Relaxed structures from a DFT study of the aqueous cleavage of the Si-O bond of Si(OH)3-OAl(OH)2(H2O) (a cluster model of a silicate of Al) by acid hydrolysis with H3O⁺; 3 further explicit waters

They can include metastable forms and fragments. Learned potentials proposed many of the starting structures.

The reactants' complex (1 Al, 16 H, 11 O and 1 Si atoms, charge +1, singlet), relaxed in B3LYP-D4 in a continuum of water:
29
pbc="F F F"
O -1.344 -2.718 0.132
Al -0.43 -1.254 0.157
O 0.01 -0.755 -1.534
O -1.592 -0.007 0.787
O 1.012 -1.158 1.082
Si 2.179 -0.418 1.885
O 3.107 -1.433 2.781
O 3.108 0.325 0.728
O 1.636 0.648 2.996
O -0.606 2.025 2.164
O -1.993 -0.059 -3.123
O -3.428 0.71 -0.865
O 2.128 0.672 -1.797
H -0.977 -3.497 -0.306
H -0.705 -0.495 -2.186
H -1.249 0.787 1.294
H -2.36 0.291 0.181
H 3.656 -2.081 2.316
H 3.862 0.862 1.014
H 0.859 1.199 2.745
H -0.423 2.815 1.629
H -1.182 2.331 2.885
H 2.565 0.577 -0.915
H -2.34 -0.785 -3.668
H -1.805 0.662 -3.747
H -4.25 0.202 -0.778
H -3.039 0.438 -1.729
H 2.753 0.302 -2.439
H 0.846 -0.184 -1.688

The products' complex (1 Al, 16 H, 11 O and 1 Si atoms, charge +1, singlet), relaxed in B3LYP-D4 in a continuum of water:
29
pbc="F F F"
O -0.455 1.224 1.122
Al 1.238 1.262 0.451
O 1.782 -0.474 0.376
O 2.148 2.11 1.643
O 1.038 1.845 -1.175
Si -2.132 0.311 -2.176
O -3.544 0.411 -2.984
O -1.474 -1.142 -2.574
O -2.308 0.267 -0.535
O -0.583 -0.072 3.332
O -1.208 1.593 -2.505
O 0.936 -2.017 -1.492
O 1.593 -1.702 2.718
H -1.184 0.887 0.527
H 1.765 -0.992 1.235
H 1.561 -2.045 -2.234
H 3.113 2.122 1.592
H -4.028 1.251 -3.002
H -1.489 -1.432 -3.5
H 1.396 -2.653 2.68
H -0.407 0.468 4.118
H -2.774 -0.48 -0.127
H 1.799 1.883 -1.771
H 0.086 -1.708 -1.882
H -0.338 1.71 -2.011
H 0.191 -0.676 3.247
H 1.446 -1.08 -0.377
H 2.385 -1.628 3.276
H -0.554 0.754 2.029

An intermediate (1 Al, 16 H, 11 O and 1 Si atoms, charge +1, singlet), relaxed in B3LYP-D4 in a continuum of water:
29
pbc="F F F"
O -0.058 -1.666 -2.478
Al -0.367 -1.577 -0.775
O 0.006 -2.921 0.259
O -2.103 -1.063 -0.59
O 0.426 -0.163 0.039
Si 1.047 0.121 1.677
O -0.334 0.907 2.155
O 2.336 1.045 1.224
O 1.242 -1.442 2.108
O -0.27 0.752 -3.697
O -2.375 1.252 0.327
O 1.761 0.533 3.561
O -0.217 1.954 -1.309
H 0.702 -2.173 -2.797
H 0.41 -3.721 -0.103
H -1.821 1.738 -0.321
H -2.303 -0.096 -0.217
H -0.338 1.295 3.042
H 2.479 1.143 0.271
H 0.863 -2.124 1.494
H 0.375 2.722 -1.3
H -1.124 0.791 -4.153
H -0.21 -0.169 -3.33
H -1.77 1.177 1.104
H -2.805 -1.344 -1.199
H 2.642 0.947 3.576
H 1.811 -0.241 4.149
H 0.237 0.703 -0.468
H -0.243 1.62 -2.249

An intermediate (1 Al, 16 H, 11 O and 1 Si atoms, charge +1, singlet), relaxed in B3LYP-D4 in a continuum of water:
29
pbc="F F F"
O 0.98 2.033 2.314
Al 0.328 0.985 1.121
O -1.451 0.778 1.251
O 1.126 -0.633 1.244
O 0.723 1.382 -0.573
Si 1.168 0.435 -2.211
O 1.521 -0.401 -3.669
O 1.943 1.868 -2.578
O -0.486 0.284 -2.433
O -2.67 0.84 -0.981
O -0.05 -2.66 2.412
O -2.333 -1.112 2.752
O 1.923 -0.669 -1.178
H 0.485 2.815 2.593
H -2.003 0.814 0.38
H 0.694 -1.437 1.673
H 1.517 -0.869 0.339
H 2.455 -0.485 -3.906
H -0.715 -0.185 -3.25
H -2.456 -0.857 3.68
H -1.884 0.688 -1.571
H 2.295 1.905 -3.479
H -2.996 1.726 -1.2
H 0.428 -2.989 3.192
H -0.178 -3.437 1.843
H -1.836 0.061 1.869
H -1.574 -1.739 2.747
H 2.235 -1.471 -1.625
H 0.809 2.332 -0.755
